Relaxed structures from a DFT study of SiBr2CH3 adsorbed on Si-terminated NbSi2(10-12)

They can include metastable forms and reference structures, such as a clean host or a free molecule. Learned potentials proposed many of the starting structures, and made any amorphous part.

A slab (Br2CH3Nb27Si61), relaxed in rev-vdW-DF2 with the first 45 atoms held:
94
Lattice="14.3393 0 0 -4.658 10.7008 0 0 0 25" pbc="T T F"
Si 10.837 1.617 6
Si 6.56 2.243 6.037
Si -0.275 5.184 6
Si 9.787 5.81 6.037
Si 2.952 8.751 6
Si -1.325 9.377 6.037
Si 13.782 0.504 6.487
Si 2.67 4.071 6.487
Si 5.897 7.638 6.487
Nb 8.364 0.541 6.881
Si 4.105 1.081 6.863
Nb 11.592 4.108 6.881
Si 7.332 4.648 6.863
Nb 0.479 7.674 6.881
Si 10.559 8.215 6.863
Nb 0.284 2.986 7.313
Nb 3.511 6.553 7.313
Nb 6.738 10.12 7.313
Nb 1.702 0.082 7.744
Nb 4.929 3.648 7.744
Nb 8.156 7.215 7.744
Si 9.119 3.031 7.763
Si -1.993 6.598 7.763
Si 1.234 10.165 7.763
Si 12.238 1.901 8.138
Si 1.126 5.468 8.138
Si 4.353 9.035 8.138
Si 6.803 2.023 8.588
Si 2.526 2.649 8.626
Si 10.03 5.59 8.588
Si 5.753 6.216 8.626
Si -1.082 9.157 8.588
Si 8.981 9.783 8.626
Si 9.748 0.911 9.076
Si -1.364 4.478 9.076
Si 1.863 8.045 9.076
Nb 4.331 0.947 9.47
Si 0.071 1.487 9.451
Nb 7.558 4.514 9.47
Si 3.298 5.054 9.451
Nb 10.785 8.081 9.47
Si 6.525 8.621 9.451
Nb 10.589 3.393 9.901
Nb -0.523 6.96 9.901
Nb 2.704 10.526 9.901
Nb 12.004 0.486 10.299
Si 5.073 3.431 10.318
Nb 0.89 4.059 10.311
Si 8.323 7.003 10.314
Nb 4.128 7.621 10.316
Si -2.806 10.558 10.319
Si 8.232 2.307 10.72
Si 11.439 5.867 10.714
Si 0.338 9.428 10.714
Si 2.734 2.437 11.222
Si 12.836 3.065 11.181
Si 1.721 6.632 11.193
Si 9.188 9.568 11.246
Si 4.947 10.192 11.156
Si 5.979 5.993 11.276
Si 5.719 1.333 11.706
Si -2.187 8.469 11.717
Si 8.885 4.921 11.778
Nb 0.314 1.382 12.035
Nb 3.534 4.957 12.029
Nb 6.767 8.53 12.022
Si 10.485 1.873 12.162
Si -0.655 5.446 12.212
Si 2.585 9.019 12.215
Nb 3.332 0.229 12.415
Nb 6.577 3.744 12.42
Nb 9.808 7.343 12.408
Si 12.286 0.223 12.934
Nb 7.983 0.869 12.888
Nb 11.178 4.435 12.858
Nb 0.065 7.971 12.851
Si 1.178 3.754 12.956
Si 4.407 7.35 12.958
Si 4.144 2.667 13.226
Si -3.702 9.772 13.218
Si 7.396 6.337 13.297
Si 4.997 9.751 13.543
Si 0.938 10.307 13.524
Si 12.8 2.591 13.584
Si 8.94 3.219 13.584
Si 1.627 6.087 13.583
Si -2.208 6.839 13.585
Si 6.545 4.689 14.838
Br 6.731 0.615 15.345
H 4.285 5.455 15.552
C 5.219 5.208 16.076
Br 8.333 4.282 16.293
H 5.551 6.074 16.666
H 5.032 4.368 16.763

A slab (Br2CH3Nb27Si61), relaxed in rev-vdW-DF2 with the first 45 atoms held:
94
Lattice="14.3393 0 0 -4.658 10.7008 0 0 0 25" pbc="T T F"
Si 10.837 1.617 6
Si 6.56 2.243 6.037
Si -0.275 5.184 6
Si 9.787 5.81 6.037
Si 2.952 8.751 6
Si -1.325 9.377 6.037
Si 13.782 0.504 6.487
Si 2.67 4.071 6.487
Si 5.897 7.638 6.487
Nb 8.364 0.541 6.881
Si 4.105 1.081 6.863
Nb 11.592 4.108 6.881
Si 7.332 4.648 6.863
Nb 0.479 7.674 6.881
Si 10.559 8.215 6.863
Nb 0.284 2.986 7.313
Nb 3.511 6.553 7.313
Nb 6.738 10.12 7.313
Nb 1.702 0.082 7.744
Nb 4.929 3.648 7.744
Nb 8.156 7.215 7.744
Si 9.119 3.031 7.763
Si -1.993 6.598 7.763
Si 1.234 10.165 7.763
Si 12.238 1.901 8.138
Si 1.126 5.468 8.138
Si 4.353 9.035 8.138
Si 6.803 2.023 8.588
Si 2.526 2.649 8.626
Si 10.03 5.59 8.588
Si 5.753 6.216 8.626
Si -1.082 9.157 8.588
Si 8.981 9.783 8.626
Si 9.748 0.911 9.076
Si -1.364 4.478 9.076
Si 1.863 8.045 9.076
Nb 4.331 0.947 9.47
Si 0.071 1.487 9.451
Nb 7.558 4.514 9.47
Si 3.298 5.054 9.451
Nb 10.785 8.081 9.47
Si 6.525 8.621 9.451
Nb 10.589 3.393 9.901
Nb -0.523 6.96 9.901
Nb 2.704 10.526 9.901
Nb 12.009 0.488 10.314
Si 5.08 3.419 10.326
Nb 0.896 4.056 10.308
Si 8.334 7 10.343
Nb 4.112 7.63 10.302
Si -2.8 10.556 10.322
Si 8.22 2.307 10.716
Si 11.437 5.89 10.723
Si 0.329 9.439 10.708
Si 12.846 3.055 11.155
Si 5.926 5.976 11.185
Si 1.726 6.633 11.175
Si 4.943 10.198 11.186
Si 2.731 2.429 11.258
Si 9.18 9.546 11.259
Si 5.705 1.323 11.71
Si 8.933 4.921 11.716
Si -2.19 8.458 11.712
Nb 0.315 1.374 12.039
Nb 3.533 4.946 12.036
Nb 6.742 8.507 12.028
Si 10.47 1.865 12.208
Si -0.63 5.443 12.183
Si 2.572 9.025 12.209
Nb 3.356 0.2 12.411
Nb 6.583 3.775 12.422
Nb 9.791 7.34 12.507
Nb 7.959 0.862 12.858
Si 1.167 3.792 12.944
Nb 11.211 4.433 12.867
Si 4.389 7.336 12.937
Nb 0.078 8.013 12.859
Si 12.26 0.181 12.963
Si 4.209 2.631 13.215
Si 7.287 6.221 13.173
Si -3.675 9.797 13.205
Si 12.804 2.55 13.53
Si 8.903 3.233 13.54
Si 1.711 6.177 13.572
Si -2.126 6.824 13.566
Si 4.885 9.693 13.584
Si 1.029 10.428 13.603
Si 10.704 4.857 15.374
Br 9.277 6.814 15.42
Br 9.341 3.299 16.492
H -1.79 6.102 16.497
C 11.902 5.256 16.772
H -1.803 4.371 16.944
H 11.364 5.493 17.701

A slab (Br2CH3Nb27Si61), relaxed in rev-vdW-DF2 with the first 45 atoms held:
94
Lattice="14.3393 0 0 -4.658 10.7008 0 0 0 25" pbc="T T F"
Si 10.837 1.617 6
Si 6.56 2.243 6.037
Si -0.275 5.184 6
Si 9.787 5.81 6.037
Si 2.952 8.751 6
Si -1.325 9.377 6.037
Si 13.782 0.504 6.487
Si 2.67 4.071 6.487
Si 5.897 7.638 6.487
Nb 8.364 0.541 6.881
Si 4.105 1.081 6.863
Nb 11.592 4.108 6.881
Si 7.332 4.648 6.863
Nb 0.479 7.674 6.881
Si 10.559 8.215 6.863
Nb 0.284 2.986 7.313
Nb 3.511 6.553 7.313
Nb 6.738 10.12 7.313
Nb 1.702 0.082 7.744
Nb 4.929 3.648 7.744
Nb 8.156 7.215 7.744
Si 9.119 3.031 7.763
Si -1.993 6.598 7.763
Si 1.234 10.165 7.763
Si 12.238 1.901 8.138
Si 1.126 5.468 8.138
Si 4.353 9.035 8.138
Si 6.803 2.023 8.588
Si 2.526 2.649 8.626
Si 10.03 5.59 8.588
Si 5.753 6.216 8.626
Si -1.082 9.157 8.588
Si 8.981 9.783 8.626
Si 9.748 0.911 9.076
Si -1.364 4.478 9.076
Si 1.863 8.045 9.076
Nb 4.331 0.947 9.47
Si 0.071 1.487 9.451
Nb 7.558 4.514 9.47
Si 3.298 5.054 9.451
Nb 10.785 8.081 9.47
Si 6.525 8.621 9.451
Nb 10.589 3.393 9.901
Nb -0.523 6.96 9.901
Nb 2.704 10.526 9.901
Nb 12.008 0.49 10.309
Si 5.109 3.436 10.346
Nb 0.885 4.064 10.303
Si 8.313 6.991 10.323
Nb 4.125 7.623 10.314
Si -2.806 10.552 10.325
Si 8.211 2.324 10.733
Si 11.442 5.871 10.707
Si 0.333 9.436 10.71
Si 2.698 2.41 11.184
Si 12.837 3.067 11.178
Si 1.716 6.634 11.182
Si 4.96 10.193 11.16
Si 5.955 5.979 11.262
Si 9.186 9.564 11.258
Si 5.708 1.353 11.719
Si 8.923 4.896 11.703
Si -2.18 8.459 11.714
Nb 0.305 1.382 12.036
Nb 3.514 4.941 12.029
Nb 6.77 8.509 12.039
Si 10.484 1.875 12.194
Si -0.653 5.463 12.211
Si 2.588 8.997 12.198
Nb 3.355 0.209 12.417
Nb 9.813 7.337 12.414
Nb 6.572 3.776 12.518
Si 12.278 0.229 12.947
Nb 7.984 0.862 12.883
Si 1.158 3.775 12.937
Nb 11.193 4.454 12.856
Nb 0.078 8.005 12.865
Si 4.382 7.312 12.96
Si 4.058 2.655 13.173
Si 7.444 6.229 13.209
Si -3.682 9.769 13.217
Si 4.926 9.684 13.534
Si 1.022 10.374 13.517
Si 12.826 2.617 13.578
Si 8.991 3.262 13.57
Si 1.666 6.137 13.58
Si -2.195 6.861 13.606
Si 7.564 1.325 15.419
Br 6.052 3.231 15.401
H 1.094 10.692 16.501
Br 9.356 2.224 16.593
C 6.781 0.273 16.773
H 2.717 10.052 16.884
H 6.774 0.807 17.733

A slab (Br2CH3Nb27Si61), relaxed in rev-vdW-DF2 with the first 45 atoms held:
94
Lattice="14.3393 0 0 -4.658 10.7008 0 0 0 25" pbc="T T F"
Si 10.837 1.617 6
Si 6.56 2.243 6.037
Si -0.275 5.184 6
Si 9.787 5.81 6.037
Si 2.952 8.751 6
Si -1.325 9.377 6.037
Si 13.782 0.504 6.487
Si 2.67 4.071 6.487
Si 5.897 7.638 6.487
Nb 8.364 0.541 6.881
Si 4.105 1.081 6.863
Nb 11.592 4.108 6.881
Si 7.332 4.648 6.863
Nb 0.479 7.674 6.881
Si 10.559 8.215 6.863
Nb 0.284 2.986 7.313
Nb 3.511 6.553 7.313
Nb 6.738 10.12 7.313
Nb 1.702 0.082 7.744
Nb 4.929 3.648 7.744
Nb 8.156 7.215 7.744
Si 9.119 3.031 7.763
Si -1.993 6.598 7.763
Si 1.234 10.165 7.763
Si 12.238 1.901 8.138
Si 1.126 5.468 8.138
Si 4.353 9.035 8.138
Si 6.803 2.023 8.588
Si 2.526 2.649 8.626
Si 10.03 5.59 8.588
Si 5.753 6.216 8.626
Si -1.082 9.157 8.588
Si 8.981 9.783 8.626
Si 9.748 0.911 9.076
Si -1.364 4.478 9.076
Si 1.863 8.045 9.076
Nb 4.331 0.947 9.47
Si 0.071 1.487 9.451
Nb 7.558 4.514 9.47
Si 3.298 5.054 9.451
Nb 10.785 8.081 9.47
Si 6.525 8.621 9.451
Nb 10.589 3.393 9.901
Nb -0.523 6.96 9.901
Nb 2.704 10.526 9.901
Nb 12.001 0.497 10.307
Si 5.1 3.443 10.314
Nb 0.9 4.056 10.307
Si 8.312 6.991 10.319
Nb 4.12 7.626 10.305
Si -2.789 10.556 10.34
Si 8.221 2.301 10.708
Si 11.449 5.869 10.708
Si 0.331 9.443 10.717
Si 12.831 3.077 11.186
Si 5.958 6.001 11.248
Si 1.716 6.637 11.169
Si 9.16 9.546 11.205
Si 4.95 10.205 11.177
Si 2.709 2.409 11.307
Si 8.944 4.899 11.706
Si -2.183 8.455 11.721
Si 5.682 1.312 11.767
Nb 0.287 1.378 12.03
Nb 3.536 4.977 12.013
Nb 6.761 8.517 12.034
Si 10.465 1.9 12.21
Si -0.657 5.463 12.21
Si 2.602 9.017 12.186
Nb 6.605 3.774 12.386
Nb 9.809 7.332 12.405
Nb 3.339 0.173 12.467
Si 12.263 0.221 12.945
Nb 7.966 0.886 12.865
Si 1.152 3.795 12.932
Nb 11.195 4.457 12.867
Si 4.396 7.359 12.949
Nb 0.085 8.005 12.856
Si 4.238 2.757 13.213
Si 7.423 6.2 13.207
Si -3.782 9.772 13.166
Si 12.778 2.577 13.582
Si 8.921 3.295 13.589
Si 1.728 6.187 13.565
Si -2.189 6.855 13.606
Si 4.936 9.739 13.573
Si 1.098 10.342 13.587
Si 3.74 2.362 15.467
Br 2.869 0.221 15.572
H 1.522 3.37 15.941
C 2.524 3.44 16.389
H 2.86 4.488 16.36
Br 5.652 2.344 16.649
H 2.474 3.112 17.438

A slab (Br2CH3Nb27Si61), relaxed in rev-vdW-DF2 with the first 45 atoms held:
94
Lattice="14.3393 0 0 -4.658 10.7008 0 0 0 25" pbc="T T F"
Si 10.837 1.617 6
Si 6.56 2.243 6.037
Si -0.275 5.184 6
Si 9.787 5.81 6.037
Si 2.952 8.751 6
Si -1.325 9.377 6.037
Si 13.782 0.504 6.487
Si 2.67 4.071 6.487
Si 5.897 7.638 6.487
Nb 8.364 0.541 6.881
Si 4.105 1.081 6.863
Nb 11.592 4.108 6.881
Si 7.332 4.648 6.863
Nb 0.479 7.674 6.881
Si 10.559 8.215 6.863
Nb 0.284 2.986 7.313
Nb 3.511 6.553 7.313
Nb 6.738 10.12 7.313
Nb 1.702 0.082 7.744
Nb 4.929 3.648 7.744
Nb 8.156 7.215 7.744
Si 9.119 3.031 7.763
Si -1.993 6.598 7.763
Si 1.234 10.165 7.763
Si 12.238 1.901 8.138
Si 1.126 5.468 8.138
Si 4.353 9.035 8.138
Si 6.803 2.023 8.588
Si 2.526 2.649 8.626
Si 10.03 5.59 8.588
Si 5.753 6.216 8.626
Si -1.082 9.157 8.588
Si 8.981 9.783 8.626
Si 9.748 0.911 9.076
Si -1.364 4.478 9.076
Si 1.863 8.045 9.076
Nb 4.331 0.947 9.47
Si 0.071 1.487 9.451
Nb 7.558 4.514 9.47
Si 3.298 5.054 9.451
Nb 10.785 8.081 9.47
Si 6.525 8.621 9.451
Nb 10.589 3.393 9.901
Nb -0.523 6.96 9.901
Nb 2.704 10.526 9.901
Nb 12.008 0.49 10.309
Si 5.109 3.436 10.346
Nb 0.885 4.065 10.303
Si 8.313 6.991 10.323
Nb 4.125 7.623 10.314
Si -2.806 10.552 10.325
Si 8.211 2.323 10.733
Si 11.443 5.871 10.706
Si 0.333 9.437 10.71
Si 2.698 2.41 11.184
Si 12.837 3.067 11.178
Si 1.716 6.634 11.182
Si 4.96 10.193 11.16
Si 5.955 5.979 11.262
Si 9.186 9.564 11.258
Si 5.709 1.353 11.72
Si 8.924 4.896 11.702
Si -2.18 8.459 11.714
Nb 0.305 1.382 12.036
Nb 3.514 4.941 12.029
Nb 6.77 8.509 12.039
Si 10.484 1.875 12.194
Si -0.654 5.463 12.211
Si 2.587 8.998 12.197
Nb 3.355 0.209 12.418
Nb 9.813 7.337 12.414
Nb 6.572 3.776 12.518
Si 12.278 0.229 12.947
Nb 7.984 0.862 12.884
Si 1.158 3.775 12.937
Nb 11.193 4.454 12.856
Nb 0.078 8.005 12.865
Si 4.382 7.313 12.96
Si 4.058 2.655 13.173
Si 7.445 6.229 13.21
Si -3.681 9.769 13.217
Si 4.927 9.683 13.534
Si 1.022 10.374 13.518
Si 12.825 2.616 13.578
Si 8.991 3.263 13.569
Si 1.665 6.137 13.58
Si -2.195 6.861 13.606
Si 7.567 1.33 15.42
Br 6.051 3.235 15.399
H 1.105 10.69 16.508
Br 9.355 2.242 16.59
C 6.788 0.281 16.779
H 2.731 10.066 16.899
H 6.774 0.819 17.737
